Relaxed structures from a DFT study of these cases:
- a Si dangling bond (backed by two Ge and one O) with added S near the interface of HfO2/SiO2 on Si0.75Ge0.25(001) strained to Si
- a Si dangling bond (backed by two Ge and one O) near the interface of HfO2/SiO2 on Si0.75Ge0.25(001) strained to Si

They can include metastable forms and reference structures, such as a clean host or a free molecule. Learned potentials proposed many of the starting structures, and made any amorphous part.

A periodic cell (Ge22H3Hf33O130SSi100, charge -1), relaxed in HSE06:
289
Lattice="10.8885 0 0 0 10.8885 0 1.0626 -0.3853 38.1647" pbc="T T T"
O 2.815 2.761 0.11
Si 4.02 3.848 0.247
O 8.289 8.097 0.158
Si 9.445 9.232 0.235
Si 1.586 1.716 0.325
Si 1.864 6.947 0.335
Si 7.162 6.96 0.411
Si 7.493 1.798 0.508
Si 9.118 3.558 0.52
Ge 2.858 10.852 1.381
Si 0.177 8.084 1.547
Ge 5.47 8.197 1.478
Si 8.473 0.022 1.643
Si 5.647 2.744 1.613
Si 3.026 5.464 1.667
Ge 10.933 2.712 1.766
Ge 8.258 5.37 1.755
Si 4.244 1.305 2.873
Si 1.525 9.504 2.908
Ge 6.929 9.563 2.9
Ge 1.517 4.168 3.009
Si 9.748 6.757 2.996
Si 6.876 4.059 3.139
Si 4.315 6.815 3.06
Si 9.734 1.258 3.174
Si 5.567 0.007 4.333
Ge 2.901 2.674 4.324
Ge 8.323 8.141 4.324
Si 2.883 8.18 4.334
Si 8.314 2.683 4.419
Si 0.163 5.473 4.439
Si 0.249 10.803 4.432
Si 5.605 5.462 4.485
Si 6.934 1.33 5.721
Si 4.22 4.073 5.743
Si 1.539 6.833 5.727
Si 4.25 9.522 5.744
Si 9.704 9.492 5.729
Si 1.555 1.33 5.786
Si 9.697 4.064 5.775
Si 6.994 6.803 5.813
Si 2.935 0.014 7.146
Ge 8.326 -0.024 7.104
Ge 5.577 2.692 7.111
Si 11.068 2.7 7.141
Ge 2.873 5.451 7.129
Ge 11.029 8.122 7.136
Si 5.617 8.172 7.148
Si 8.373 5.449 7.154
Si 9.702 1.342 8.502
Si 1.511 4.079 8.525
Ge 6.962 4.091 8.517
Si 4.281 6.79 8.52
Ge 1.531 9.54 8.515
Si 6.979 9.511 8.536
Si 4.261 1.348 8.563
Si 9.692 6.775 8.578
Si 5.663 0.006 9.908
Si 11.003 -0.023 9.886
Ge 8.327 2.675 9.927
Si 2.917 2.772 9.878
Si 5.598 5.444 9.92
Si 11.066 5.424 9.927
Ge 2.927 8.149 9.93
Si 8.33 8.161 9.92
Si 1.52 1.373 11.105
Si 4.278 4.092 11.335
Si 9.672 4.091 11.262
Si 1.531 6.782 11.308
Si 6.952 6.805 11.26
Si 4.344 9.538 11.261
Si 9.666 9.521 11.329
Si 6.97 1.319 11.377
Ge 2.929 0.086 12.482
Ge 11.028 2.635 12.525
Si 5.63 2.712 12.739
Si 2.953 5.517 12.684
Ge 8.302 5.454 12.669
Ge 5.655 8.167 12.726
Si 11.066 8.159 12.658
Si 8.31 -0.047 12.776
Ge 1.539 4.053 13.862
Si 1.617 9.573 13.854
Si 9.738 1.295 14.049
Si 4.257 1.312 14.051
Si 6.954 4.081 14.139
Si 9.713 6.83 14.054
Si 4.214 6.89 14.174
Ge 7.012 9.497 14.326
Si 2.616 2.485 15.214
Si 10.883 5.188 15.201
Si 0.524 0.159 15.277
Si 8.677 2.945 15.303
Si 3.235 8.755 15.328
Si 5.823 5.739 15.437
Si 5.03 10.397 15.366
Si 8.235 7.812 15.616
O 1.542 1.36 15.71
O 9.779 4.082 15.761
O 7.046 6.73 15.869
H 0.748 5.792 16.319
O 3.039 3.275 16.568
O 8.152 2.185 16.653
O 11.179 10.24 16.692
H 5.265 -0.062 16.775
O 2.466 8.655 16.808
O 5.119 5.386 16.865
O 8.886 8.047 17.113
Si 1.268 9.365 17.665
Si 2.581 3.368 18.113
O 6.47 3.533 18.059
Si 7.858 2.707 18.155
O 1.065 3.977 18.232
O 10.039 5.908 18.174
Si 5.312 4.638 18.275
Si 9.784 7.495 18.356
O 11.213 8.25 18.357
O 9.224 3.467 18.627
O 2.658 1.897 18.748
O 3.822 4.202 18.773
Si 10.499 4.482 18.81
O 1.949 10.264 18.826
O 7.468 1.495 19.125
O 5.939 5.559 19.451
Si 2.051 0.748 19.687
O 9.021 7.753 19.791
O 11.438 1.251 20.061
O 6.657 10.08 20.148
Si 7.524 0.55 20.423
O 10.712 4.705 20.382
O 9.115 0.255 20.625
O 2.917 0.574 21.032
Si 6.385 5.191 20.968
Si 10.38 1.026 21.235
O 7.824 4.531 21.243
Si 9.203 7.989 21.389
Hf 5.998 8.8 21.479
O 5.279 4.172 21.606
O 6.386 6.664 21.663
O 7.061 1.216 21.809
O 3.246 5.767 21.84
O 10.369 8.941 21.775
Hf 9.711 4.461 22.003
O 4.15 8.233 22.014
O 10.031 2.413 22.071
O 9.317 6.573 22.229
O 7.862 8.563 22.209
O 2.863 3.152 22.341
O 1.561 7.711 22.324
Si 3.889 4.38 22.369
O 11.03 0.276 22.515
Si 3.024 7.201 22.537
O 5.414 10.264 22.758
Hf 3.144 1.04 22.945
O 11.279 4.803 23.318
Hf 0.703 9.24 23.303
Hf 7.586 6.646 23.499
O 2.6 9.964 23.452
Hf 6.586 0.852 23.708
O 4.896 1.94 23.748
O 1.59 1.821 23.883
O 3.843 4.616 24.019
O 6.477 5.022 23.994
Hf 10.442 1.547 24.137
O 8.859 4.871 24.113
O 8.412 1.987 24.175
O 3.362 7.231 24.207
O 5.886 7.622 24.203
Hf 4.447 9.211 24.315
Hf 1.848 3.834 24.351
O 11.465 7.835 24.832
Hf 10.428 6.037 24.907
O 10.651 10.615 24.914
O 8.732 7.444 24.958
O 6.229 10.162 25.078
O 3.722 0.328 25.239
Hf 7.497 3.615 25.19
Hf 5.052 5.928 25.163
O 11.018 3.067 25.434
O 1.386 5.492 25.617
O 6.581 1.689 25.697
Hf 4.545 2.188 25.885
O 2.724 3.009 26.058
O 5.585 4.014 26.097
Hf 2.163 7.323 26.182
O 3.72 8.777 26.203
O 6.704 6.276 26.501
O 3.761 6.037 26.671
O 8.616 9.772 26.7
O 9.804 6.007 26.779
Hf 6.827 -0.25 26.952
O 1.476 0.774 27.033
Hf 8.311 7.587 26.971
O 1.297 9.127 27.046
Hf 10.537 10.429 26.973
O 7.994 3.766 27.076
Hf 3.034 10.469 27.104
O 9.945 1.459 27.216
Hf 0.958 2.713 27.349
O 4.708 0.896 27.518
O 6.516 8.828 27.764
Hf 6.527 4.93 28.083
O 1.953 6.907 28.226
O 9.992 7.947 28.192
O 7.275 1.148 28.357
O 10.403 3.925 28.365
O 2.268 3.799 28.483
Hf 8.887 2.509 28.551
O 4.928 3.689 28.651
Hf 3.398 5.485 28.663
O 8.048 6.182 28.713
Hf 9.983 5.87 28.932
O 5.233 6.41 29.023
O 10.649 10.336 29.045
O 2.815 9.7 29.054
Hf 0.86 8.521 29.154
Hf 5.609 1.879 29.395
O 0.956 1.885 29.512
O 7.327 3.486 29.579
Hf 5.773 8.348 29.619
O 5.419 10.5 29.833
O 3.745 1.514 30.072
O 11.102 6.955 30.278
O 9.306 1.894 30.427
Hf 2.384 2.996 30.375
O 2.89 5.148 30.534
O 7.407 8.207 30.554
Hf 3.626 10.354 30.733
Hf 10.93 0.506 30.752
O 9.577 4.683 30.909
O 0.961 9.379 31.052
O 4.464 8.521 31.151
O 5.884 2.5 31.413
Hf 7.96 3.27 31.575
O 1.965 0.865 31.768
O 1.095 3.703 31.823
Si 10.625 4.522 32.124
Si 7.762 8.413 32.119
O 3.559 3.44 32.193
O 7.055 4.937 32.233
O 9.235 7.874 32.346
Hf 11.225 7.896 32.338
O 9.923 0.113 32.433
O 2.456 7.274 32.503
O 7.518 9.965 32.467
Hf 2.579 5.253 32.63
Si 4.849 2.624 32.674
O 7.854 1.718 32.77
O 11.289 5.842 32.755
O 6.579 7.592 32.944
O 3.205 9.863 32.915
O 4.253 1.149 33.027
Si 8.451 0.262 33.082
Si 2.75 0.503 33.171
O 9.789 3.617 33.216
O 4.742 6.014 33.167
Si 6.395 5.958 33.266
Hf 4.083 8.024 33.364
O 5.423 3.343 34.013
O 11.198 8.695 34.145
O 1.903 0.824 34.461
O 2.379 5.115 34.579
O 8.32 0.091 34.695
O 7.188 5.792 34.671
Si 9.992 3.446 34.886
O 3.281 7.5 35.063
O 11.512 2.908 35.236
O 8.809 2.51 35.402
O 9.642 4.921 35.414
O 9.213 7.465 35.407
O 3.497 2.531 35.493
Si 5.119 2.808 35.544
Si 1.955 1.983 35.6
Si 8.475 6.044 35.632
Si 2.32 6.321 35.65
Si 10.717 8.098 35.556
Si 7.826 1.24 35.714
O 6.242 1.633 35.651
O 11.714 6.877 35.908
S 5.754 9.356 36.214
O 5.411 3.79 36.814
O 10.808 9.156 36.811
O 1.837 1.28 37.046
O 2.694 5.723 37.117
O 7.883 5.91 37.129
O 8.169 0.798 37.213
H 10.656 3.606 37.359
O 3.808 7.83 38.037
Si 5.04 8.905 38.059

A periodic cell (Ge22H3Hf33O130SSi100, net moment 1 μB), relaxed in HSE06:
289
Lattice="10.8885 0 0 0 10.8885 0 1.0626 -0.3853 38.1647" pbc="T T T"
O 2.834 2.748 0.127
Si 4.033 3.848 0.236
O 8.288 8.115 0.176
Si 9.451 9.248 0.218
Si 1.598 1.718 0.312
Si 1.894 6.972 0.326
Si 7.172 6.972 0.393
Si 7.503 1.805 0.502
Si 9.133 3.562 0.512
Si 0.188 8.097 1.534
Ge 2.858 10.871 1.484
Si 8.483 0.031 1.644
Si 5.661 2.752 1.615
Ge 5.512 8.178 1.594
Si 3.032 5.465 1.66
Ge 0.052 2.715 1.79
Ge 8.272 5.371 1.769
Si 4.274 1.33 2.907
Si 1.512 9.493 2.944
Ge 6.965 9.586 2.94
Ge 1.536 4.171 3.01
Si 9.762 6.772 2.987
Si 6.882 4.063 3.148
Si 4.3 6.789 3.102
Si 9.736 1.258 3.186
Si 5.583 0.017 4.373
Ge 2.91 2.689 4.359
Si 8.319 2.687 4.435
Si 0.163 5.471 4.447
Ge 8.351 8.14 4.359
Si 2.879 8.175 4.369
Si 5.616 5.453 4.514
Si 0.247 10.81 4.46
Si 1.536 6.824 5.749
Si 1.562 1.333 5.805
Si 6.948 1.338 5.751
Si 4.233 4.074 5.777
Si 9.703 4.065 5.787
Si 7.003 6.804 5.83
Si 4.255 9.522 5.764
Si 9.717 9.497 5.763
Ge 8.335 -0.021 7.135
Ge 5.587 2.692 7.145
Si 2.941 0.015 7.167
Si 11.073 2.704 7.16
Si 8.38 5.448 7.174
Ge 2.877 5.451 7.157
Ge 11.038 8.119 7.166
Si 5.625 8.173 7.167
Si 9.711 1.347 8.524
Si 1.515 4.079 8.546
Ge 6.972 4.095 8.54
Si 4.288 6.794 8.539
Ge 1.541 9.541 8.537
Si 4.266 1.346 8.585
Si 9.695 6.774 8.598
Si 6.983 9.511 8.557
Si 5.667 0.006 9.928
Si 11.01 -0.022 9.906
Ge 8.334 2.676 9.95
Si 2.923 2.771 9.898
Si 5.604 5.447 9.94
Si 11.07 5.423 9.947
Si 8.334 8.161 9.939
Ge 2.935 8.15 9.952
Si 1.526 1.373 11.123
Si 9.678 4.092 11.282
Si 1.536 6.783 11.323
Si 6.958 6.807 11.279
Si 4.351 9.539 11.281
Si 9.67 9.522 11.346
Si 6.975 1.319 11.394
Si 4.283 4.093 11.352
Ge 2.935 0.086 12.499
Ge 11.033 2.634 12.541
Si 2.957 5.517 12.697
Ge 8.306 5.455 12.686
Ge 5.661 8.169 12.744
Si 11.071 8.159 12.672
Si 8.314 -0.047 12.791
Si 5.635 2.711 12.755
Ge 1.543 4.054 13.873
Si 1.622 9.573 13.865
Si 4.263 1.311 14.067
Si 9.742 1.294 14.06
Si 9.717 6.83 14.066
Si 6.957 4.082 14.152
Si 4.216 6.892 14.183
Ge 7.014 9.499 14.342
Si 2.619 2.485 15.224
Si 10.889 5.19 15.215
Si 0.526 0.156 15.288
Si 8.682 2.945 15.312
Si 3.238 8.754 15.341
Si 5.823 5.739 15.446
Si 5.033 10.397 15.383
Si 8.237 7.812 15.625
O 1.545 1.359 15.713
O 9.785 4.082 15.764
O 7.048 6.73 15.87
H 0.761 5.795 16.327
O 3.039 3.282 16.57
O 8.153 2.181 16.653
O 11.18 10.233 16.695
H 5.271 -0.062 16.79
O 2.464 8.646 16.813
O 5.109 5.391 16.866
O 8.888 8.051 17.115
Si 1.267 9.357 17.672
O 6.468 3.54 18.042
Si 2.578 3.368 18.117
Si 7.852 2.708 18.155
O 1.061 3.975 18.229
O 10.033 5.903 18.162
Si 5.308 4.638 18.275
Si 9.782 7.489 18.359
O 11.212 8.242 18.361
O 9.22 3.464 18.625
O 2.658 1.893 18.738
O 3.819 4.2 18.776
Si 10.495 4.481 18.808
O 1.95 10.26 18.826
O 7.451 1.497 19.119
O 5.938 5.56 19.445
Si 2.05 0.747 19.682
O 9.013 7.743 19.787
O 11.436 1.252 20.049
O 6.654 10.075 20.135
Si 7.519 0.545 20.411
O 10.709 4.71 20.376
O 9.112 0.256 20.604
O 2.915 0.573 21.025
Si 6.378 5.188 20.963
Si 10.375 1.025 21.22
O 7.818 4.531 21.238
Si 9.195 7.985 21.385
Hf 5.991 8.798 21.466
O 5.272 4.167 21.596
O 6.376 6.662 21.657
O 7.059 1.21 21.799
O 3.241 5.764 21.83
O 10.361 8.941 21.763
Hf 9.704 4.459 21.994
O 4.146 8.231 22.021
O 10.024 2.411 22.058
O 9.311 6.572 22.227
O 7.852 8.56 22.201
O 2.853 3.15 22.331
O 1.554 7.709 22.312
Si 3.882 4.376 22.357
O 11.025 0.275 22.5
Si 3.014 7.196 22.529
O 5.406 10.263 22.744
Hf 3.136 1.038 22.938
O 11.272 4.804 23.308
Hf 0.695 9.238 23.29
O 2.591 9.962 23.443
Hf 7.576 6.642 23.489
Hf 6.577 0.849 23.693
O 4.889 1.94 23.737
O 1.581 1.82 23.875
O 3.836 4.609 24.009
O 6.467 5.016 23.984
Hf 10.433 1.545 24.119
O 8.851 4.868 24.104
O 8.403 1.986 24.164
O 3.35 7.222 24.2
O 5.877 7.616 24.198
Hf 1.84 3.832 24.337
Hf 4.439 9.203 24.296
O 11.457 7.832 24.82
Hf 10.421 6.036 24.892
O 8.725 7.443 24.945
O 10.64 10.613 24.898
Hf 5.04 5.924 25.15
O 6.218 10.158 25.062
O 3.712 0.331 25.227
Hf 7.492 3.612 25.176
O 11.006 3.066 25.42
O 1.375 5.489 25.61
O 6.572 1.683 25.689
Hf 4.536 2.19 25.87
O 2.713 3.008 26.049
O 5.579 4.012 26.09
Hf 2.153 7.321 26.168
O 3.708 8.776 26.189
O 6.695 6.274 26.489
O 3.752 6.034 26.664
O 8.607 9.77 26.684
O 9.791 6.003 26.767
Hf 6.821 -0.248 26.928
O 1.462 0.774 27.019
Hf 8.301 7.585 26.95
O 1.284 9.125 27.032
Hf 10.527 10.428 26.953
O 7.985 3.761 27.066
Hf 3.022 10.471 27.079
O 9.934 1.457 27.202
Hf 0.944 2.713 27.326
O 4.695 0.898 27.508
O 6.509 8.824 27.74
Hf 6.514 4.926 28.063
O 1.939 6.902 28.22
O 9.98 7.941 28.179
O 7.264 1.143 28.345
O 10.391 3.92 28.356
Hf 8.876 2.505 28.534
O 2.252 3.794 28.474
O 4.914 3.684 28.635
Hf 3.384 5.479 28.648
O 8.033 6.178 28.703
Hf 9.967 5.866 28.91
O 5.221 6.404 29.009
O 2.791 9.705 29.035
O 10.633 10.332 29.03
Hf 0.843 8.516 29.137
Hf 5.599 1.881 29.37
O 0.94 1.877 29.508
O 7.308 3.475 29.566
Hf 5.77 8.341 29.581
O 5.406 10.488 29.814
O 3.737 1.509 30.062
O 11.077 6.951 30.272
O 9.286 1.886 30.418
Hf 2.371 2.984 30.358
O 2.892 5.129 30.527
O 7.392 8.215 30.544
Hf 10.91 0.498 30.735
Hf 3.612 10.358 30.698
O 9.557 4.668 30.904
O 0.936 9.37 31.04
O 4.438 8.5 31.105
O 5.868 2.499 31.404
Hf 7.943 3.256 31.553
O 1.956 0.858 31.76
O 1.081 3.7 31.812
Si 10.606 4.513 32.114
Si 7.735 8.415 32.109
O 3.532 3.414 32.2
O 7.066 4.931 32.231
Hf 11.189 7.883 32.307
O 9.904 0.103 32.422
O 9.201 7.864 32.356
O 2.427 7.246 32.452
O 7.491 9.962 32.477
Hf 2.547 5.221 32.609
Si 4.838 2.615 32.666
O 7.84 1.717 32.774
O 11.266 5.83 32.756
O 6.539 7.593 32.926
O 3.212 9.856 32.885
O 4.253 1.142 33.04
Si 8.437 0.259 33.074
O 4.736 5.981 33.126
Si 2.75 0.493 33.153
O 9.792 3.607 33.22
Si 6.386 5.95 33.248
Hf 4.07 7.989 33.225
O 5.42 3.338 34.005
O 11.198 8.699 34.118
O 1.914 0.811 34.458
O 2.405 5.153 34.572
O 8.316 0.091 34.693
O 7.19 5.814 34.659
Si 9.998 3.448 34.878
O 3.35 7.551 35.014
O 11.519 2.905 35.243
O 8.815 2.518 35.406
O 9.645 4.92 35.424
O 9.239 7.463 35.414
O 3.5 2.53 35.506
Si 5.123 2.806 35.531
Si 10.741 8.11 35.536
Si 1.961 1.975 35.587
Si 8.482 6.05 35.614
Si 2.384 6.383 35.614
Si 7.835 1.248 35.706
O 6.245 1.631 35.656
O 11.774 6.927 35.907
S 5.941 9.412 36.424
O 5.416 3.785 36.809
O 10.805 9.171 36.8
O 1.852 1.27 37.045
O 2.773 5.789 37.087
O 7.878 5.935 37.12
O 8.19 0.815 37.208
H 10.691 3.625 37.364
O 3.86 7.869 38.107
Si 5.098 8.922 38.16

A periodic cell (Ge22H3Hf33O130SSi100, charge +1, net moment 2 μB), relaxed in HSE06:
289
Lattice="10.8885 0 0 0 10.8885 0 1.0626 -0.3853 38.1647" pbc="T T T"
O 2.84 2.743 0.137
Si 4.039 9.307 0.062
Si 4.036 3.848 0.229
O 8.284 8.124 0.186
Si 9.45 9.253 0.209
Si 1.598 1.72 0.304
Si 1.896 6.977 0.318
Si 7.18 6.966 0.384
Si 7.511 1.814 0.493
Si 9.143 3.566 0.508
Ge 2.848 -0.001 1.51
Si 0.185 8.096 1.529
Si 8.486 0.036 1.638
Si 5.666 2.757 1.612
Ge 5.535 8.152 1.621
Si 3.031 5.465 1.655
Ge 0.056 2.711 1.787
Ge 8.277 5.371 1.765
Si 4.285 1.34 2.914
Si 1.506 9.484 2.948
Ge 6.974 9.595 2.944
Ge 1.538 4.172 3.008
Si 9.765 6.773 2.987
Si 6.885 4.065 3.147
Si 4.29 6.777 3.112
Si 9.737 1.258 3.185
Si 5.586 0.018 4.376
Ge 2.913 2.691 4.359
Si 8.322 2.689 4.434
Si 0.166 5.473 4.445
Ge 8.352 8.142 4.357
Si 2.879 8.176 4.374
Si 5.617 5.449 4.518
Si 0.247 10.808 4.461
Si 6.951 1.339 5.748
Si 1.538 6.824 5.749
Si 1.563 1.333 5.802
Si 4.233 4.073 5.78
Si 9.705 4.067 5.785
Si 7.003 6.807 5.828
Si 4.256 9.523 5.763
Si 9.716 9.495 5.762
Ge 8.332 -0.024 7.138
Si 2.943 0.016 7.168
Ge 5.588 2.688 7.151
Si 11.075 2.705 7.159
Ge 2.879 5.452 7.163
Si 8.381 5.45 7.171
Ge 11.038 8.121 7.171
Si 5.626 8.175 7.169
Si 9.712 1.346 8.518
Si 1.516 4.077 8.546
Ge 6.973 4.097 8.537
Si 4.291 6.794 8.537
Ge 1.543 9.542 8.534
Si 4.266 1.344 8.586
Si 9.694 6.774 8.597
Si 6.982 9.51 8.559
Si 5.667 0.006 9.936
Si 11.006 -0.023 9.915
Si 2.923 2.771 9.902
Si 11.072 5.425 9.948
Si 8.335 8.16 9.943
Ge 8.334 2.673 9.959
Si 5.604 5.445 9.951
Ge 2.936 8.151 9.961
Si 1.528 1.369 11.12
Si 9.679 4.094 11.277
Si 1.536 6.783 11.324
Si 6.958 6.807 11.28
Si 4.353 9.534 11.281
Si 9.668 9.518 11.348
Si 6.974 1.317 11.399
Si 4.282 4.089 11.357
Ge 2.93 0.084 12.519
Ge 11.034 2.631 12.557
Ge 8.306 5.45 12.707
Si 2.957 5.519 12.702
Si 11.069 8.156 12.679
Si 8.312 -0.051 12.798
Si 5.635 2.711 12.764
Ge 5.664 8.168 12.763
Ge 1.541 4.059 13.873
Si 1.619 9.565 13.871
Si 4.263 1.31 14.073
Si 9.742 1.288 14.061
Si 9.719 6.828 14.071
Si 6.954 4.077 14.162
Si 4.21 6.893 14.188
Ge 7.015 9.501 14.352
Si 2.614 2.49 15.238
Si 10.892 5.188 15.233
Si 0.524 0.151 15.304
Si 8.682 2.935 15.329
Si 3.234 8.754 15.358
Si 5.033 10.401 15.4
Si 5.817 5.739 15.464
Si 8.24 7.809 15.642
O 1.539 1.36 15.704
O 9.787 4.075 15.757
O 7.048 6.728 15.86
H 0.768 5.79 16.341
O 3.033 3.288 16.574
O 8.159 2.166 16.661
O 11.182 10.226 16.701
H 5.284 -0.058 16.803
O 2.46 8.641 16.819
O 5.095 5.405 16.875
O 8.89 8.048 17.121
Si 1.266 9.352 17.692
O 6.471 3.551 18.002
Si 2.575 3.366 18.13
Si 7.846 2.709 18.163
O 1.058 3.974 18.228
O 10.034 5.898 18.152
Si 5.308 4.637 18.281
Si 9.781 7.481 18.374
O 11.21 8.235 18.365
O 9.217 3.464 18.619
O 2.655 1.885 18.73
O 3.821 4.194 18.778
Si 10.492 4.479 18.817
O 1.954 10.259 18.829
O 7.423 1.512 19.128
O 5.945 5.553 19.445
Si 2.052 0.747 19.693
O 9.005 7.734 19.789
O 11.438 1.254 20.048
O 6.65 10.074 20.13
Si 7.513 0.545 20.413
O 10.706 4.716 20.379
O 9.111 0.266 20.579
O 2.921 0.573 21.027
Si 6.381 5.188 20.97
Si 10.37 1.027 21.216
O 7.819 4.526 21.23
Si 9.191 7.986 21.389
Hf 5.988 8.803 21.472
O 5.271 4.168 21.593
O 6.38 6.664 21.653
O 10.363 8.941 21.747
O 7.064 1.203 21.803
O 3.239 5.762 21.825
Hf 9.7 4.459 22.003
O 4.142 8.229 22.009
O 10.021 2.413 22.051
O 9.308 6.573 22.227
O 7.852 8.566 22.202
O 2.854 3.147 22.328
O 1.551 7.707 22.305
Si 3.88 4.375 22.356
O 11.012 0.273 22.496
Si 3.012 7.195 22.523
O 5.396 10.269 22.743
Hf 3.14 1.038 22.947
O 11.272 4.806 23.305
Hf 0.692 9.236 23.284
O 2.585 9.96 23.439
Hf 7.573 6.647 23.493
Hf 6.575 0.849 23.699
O 4.892 1.946 23.74
O 1.577 1.819 23.869
O 3.833 4.61 24.007
O 6.466 5.02 23.979
Hf 10.43 1.543 24.117
O 8.85 4.868 24.099
O 8.4 1.989 24.161
O 3.348 7.223 24.194
O 5.873 7.621 24.191
Hf 1.838 3.831 24.334
Hf 4.433 9.204 24.295
O 11.456 7.831 24.814
Hf 10.421 6.035 24.891
O 8.726 7.445 24.943
O 10.638 10.612 24.894
Hf 5.037 5.926 25.145
O 6.214 10.157 25.061
O 3.707 0.335 25.218
Hf 7.489 3.613 25.173
O 11.003 3.068 25.415
O 1.374 5.488 25.608
O 6.572 1.682 25.691
Hf 4.536 2.195 25.872
O 2.71 3.008 26.045
O 5.577 4.015 26.085
Hf 2.15 7.321 26.165
O 3.705 8.777 26.186
O 6.694 6.274 26.481
O 3.751 6.036 26.661
O 8.604 9.771 26.681
O 9.787 6.001 26.764
Hf 6.819 -0.249 26.927
Hf 8.298 7.586 26.946
Hf 10.524 10.429 26.948
O 1.457 0.775 27.015
O 1.28 9.124 27.028
O 7.983 3.761 27.064
Hf 3.017 10.473 27.072
O 9.93 1.459 27.196
Hf 0.939 2.714 27.319
O 4.69 0.897 27.505
O 6.51 8.819 27.733
Hf 6.51 4.926 28.055
O 1.933 6.9 28.218
O 9.976 7.94 28.177
O 7.261 1.141 28.344
O 10.387 3.918 28.355
Hf 8.872 2.504 28.529
O 2.247 3.792 28.472
O 4.91 3.679 28.625
Hf 3.378 5.478 28.642
O 8.027 6.178 28.7
Hf 9.961 5.865 28.903
O 5.218 6.4 29.004
O 2.781 9.707 29.028
O 10.627 10.332 29.027
Hf 0.837 8.516 29.131
Hf 5.596 1.882 29.362
O 0.935 1.875 29.508
O 7.301 3.473 29.562
Hf 5.772 8.335 29.57
O 5.402 10.478 29.805
O 3.737 1.506 30.062
O 11.069 6.951 30.272
O 9.279 1.884 30.417
Hf 2.369 2.979 30.353
O 2.895 5.124 30.526
O 7.39 8.218 30.543
Hf 10.904 0.496 30.73
Hf 3.608 10.356 30.685
O 9.551 4.664 30.902
O 0.93 9.368 31.037
O 4.429 8.49 31.089
O 5.865 2.497 31.401
Hf 7.938 3.252 31.544
O 1.956 0.855 31.758
O 1.078 3.7 31.807
Si 10.601 4.511 32.108
Si 7.729 8.417 32.108
O 3.525 3.406 32.205
O 7.071 4.929 32.232
Hf 11.179 7.878 32.294
O 9.898 0.101 32.422
O 2.418 7.237 32.441
O 9.191 7.863 32.366
O 7.482 9.962 32.484
Hf 2.537 5.211 32.6
Si 4.837 2.612 32.663
O 7.835 1.72 32.782
O 11.259 5.826 32.757
O 6.528 7.594 32.924
O 3.219 9.853 32.877
Si 8.432 0.26 33.072
Si 2.752 0.488 33.147
O 4.255 1.141 33.052
O 4.736 5.971 33.116
O 9.795 3.603 33.22
Si 6.385 5.948 33.242
Hf 4.067 7.978 33.181
O 5.422 3.335 34.005
O 11.203 8.698 34.111
O 1.919 0.804 34.457
O 2.413 5.166 34.57
O 8.314 0.094 34.696
O 7.195 5.823 34.656
Si 10.002 3.451 34.87
O 3.378 7.568 35.005
O 11.52 2.902 35.248
O 8.813 2.531 35.409
O 9.656 4.923 35.426
O 9.25 7.464 35.424
O 3.5 2.529 35.516
Si 5.123 2.803 35.525
Si 10.753 8.114 35.528
Si 1.962 1.971 35.579
Si 8.49 6.051 35.605
Si 2.406 6.403 35.599
Si 7.838 1.26 35.697
O 6.241 1.622 35.664
O 11.799 6.948 35.918
S 6.043 9.414 36.544
O 5.42 3.783 36.808
O 10.805 9.177 36.798
O 1.854 1.265 37.044
O 2.799 5.805 37.077
O 7.88 5.938 37.114
O 8.197 0.829 37.204
H 10.706 3.638 37.366
O 3.859 7.887 38.126
